Relaxed point defects in LaAl2Ge2 (P-3m1)

Each is one defect in a periodic cell, named by the atoms that it adds and removes. Nearby atoms may have rearranged, and its site needn't be the most stable one. Unless it was free, the lattice is the bulk crystal's, which may come from another functional.

One La vacancy (Al20Ge20La9), relaxed in r2SCAN:
49
Lattice="6.428 -3.7112 7.0698 8.5707 0 -7.0698 6.428 11.1336 -7.0698" pbc="T T T"
Al 12.89 9.916 -11.588
Al 14.996 8.645 -9.685
Al 10.686 8.679 -9.667
Ge 10.709 6.188 -8.995
Ge 15.008 6.172 -8.977
Ge 12.848 9.889 -8.998
La 10.706 3.709 -7.063
La 8.579 7.435 -7.065
La 12.86 7.43 -7.065
La 17.143 7.427 -7.071
Ge 6.453 1.223 -5.19
Ge 10.69 1.231 -5.186
Ge 8.556 4.947 -5.172
Ge 17.157 4.954 -5.17
Ge 6.431 8.695 -5.197
Ge 12.856 4.949 -5.147
Ge 10.714 8.669 -5.142
Al 10.688 -1.217 -4.512
Al 8.565 2.446 -4.517
Al 12.824 2.471 -4.473
Al 17.14 2.48 -4.497
Al 6.429 6.224 -4.485
Al 10.699 6.183 -4.464
Al 15.011 6.184 -4.458
Al 6.416 1.238 -2.612
Al 10.727 1.239 -2.605
Al 14.998 1.198 -2.585
Al 4.286 4.942 -2.573
Al 8.603 4.951 -2.597
Al 12.862 4.977 -2.553
Al 10.739 8.639 -2.557
Ge 14.995 -1.272 -1.873
Ge 10.713 -1.246 -1.928
Ge 4.27 2.468 -1.9
Ge 8.571 2.474 -1.922
Ge 12.871 2.476 -1.898
Ge 10.737 6.191 -1.884
Ge 14.974 6.2 -1.88
La 4.283 -0.005 0.001
La 8.567 -0.008 -0.005
La 12.848 -0.012 -0.005
La 6.428 3.711 0
La 10.721 3.713 -0.007
Ge 8.579 -2.466 1.928
Ge 10.718 1.235 1.925
Ge 6.418 1.25 1.907
Al 10.741 -1.256 2.598
Al 6.431 -1.222 2.615
Al 8.537 -2.494 4.518

One Al vacancy (Al19Ge20La10), relaxed in r2SCAN:
49
Lattice="6.428 -3.7112 7.0698 8.5707 0 -7.0698 6.428 11.1336 -7.0698" pbc="T T T"
Al 12.824 9.96 -11.583
Al 15.008 8.657 -9.653
Al 10.718 8.669 -9.645
Ge 10.707 6.182 -8.989
Ge 15.02 6.168 -9.002
Ge 12.871 9.913 -9.001
La 8.569 0.021 -7.054
La 10.705 3.705 -7.053
La 8.567 7.433 -7.062
La 12.855 7.416 -7.081
La 17.128 7.413 -7.071
Ge 6.471 1.27 -5.18
Ge 10.663 1.274 -5.177
Ge 8.567 4.902 -5.176
Ge 10.727 8.666 -5.166
Ge 12.829 4.943 -5.138
Ge 17.129 4.938 -5.138
Ge 6.425 8.704 -5.143
Al 10.749 -1.167 -4.519
Al 12.817 2.425 -4.511
Al 17.158 2.466 -4.485
Al 6.495 6.209 -4.515
Al 10.644 6.19 -4.515
Al 14.976 6.177 -4.488
Al 6.531 1.283 -2.656
Al 10.614 1.291 -2.654
Al 8.561 4.831 -2.657
Al 14.978 1.246 -2.584
Al 4.295 4.932 -2.57
Al 12.836 4.948 -2.575
Al 10.703 8.654 -2.598
Ge 10.719 -1.214 -1.936
Ge 14.998 -1.241 -1.932
Ge 4.31 2.45 -1.933
Ge 12.821 2.464 -1.927
Ge 10.68 6.174 -1.93
Ge 14.99 6.189 -1.919
Ge 8.569 2.473 -1.746
La 4.301 0.002 0
La 8.578 0.002 0.002
La 12.86 0.003 0.013
La 6.42 3.71 -0.002
La 10.71 3.713 0.007
Ge 8.561 -2.48 1.913
Ge 6.441 1.244 1.924
Ge 10.738 1.233 1.943
Al 10.748 -1.291 2.557
Al 6.432 -1.234 2.572
Al 8.583 -2.478 4.481

One Ge vacancy (Al20Ge19La10), relaxed in r2SCAN:
49
Lattice="6.428 -3.7112 7.0698 8.5707 0 -7.0698 6.428 11.1336 -7.0698" pbc="T T T"
Al 12.832 10.002 -11.476
Al 10.762 8.644 -9.603
Al 14.892 8.62 -9.627
Ge 14.961 6.14 -8.98
Ge 10.673 6.162 -8.962
Ge 12.845 9.952 -8.956
La 10.666 3.69 -7.065
La 8.527 7.41 -7.063
La 12.829 7.407 -7.07
La 17.106 7.395 -7.073
La 14.934 3.72 -7.02
Ge 6.401 1.221 -5.34
Ge 10.667 1.225 -5.163
Ge 8.514 4.925 -5.164
Ge 6.355 8.648 -5.153
Ge 12.8 4.933 -5.123
Ge 17.141 4.947 -5.112
Ge 10.677 8.647 -5.146
Al 10.661 -1.242 -4.493
Al 8.466 2.423 -4.47
Al 12.798 2.447 -4.462
Al 17.121 2.461 -4.463
Al 6.39 6.168 -4.469
Al 10.641 6.162 -4.474
Al 14.972 6.156 -4.463
Al 14.96 1.222 -2.553
Al 12.828 4.933 -2.559
Al 10.668 8.629 -2.57
Al 10.577 1.26 -2.54
Al 8.527 4.801 -2.537
Al 4.224 4.871 -2.535
Ge 10.659 -1.275 -1.943
Ge 14.952 -1.263 -1.917
Al 8.29 2.298 -1.9
Ge 4.329 2.428 -1.885
Ge 12.812 2.449 -1.908
Ge 10.667 6.158 -1.924
Ge 14.993 6.168 -1.91
La 8.563 -0.078 0.049
La 4.288 -0.003 -0.016
La 12.815 -0.03 -0.011
La 10.632 3.665 -0.021
La 12.818 7.403 -0.006
Ge 8.573 -2.501 1.964
Ge 6.398 1.226 1.956
Ge 10.686 1.194 1.954
Al 6.411 -1.263 2.602
Al 10.793 -1.315 2.666
Al 8.588 -2.443 4.539
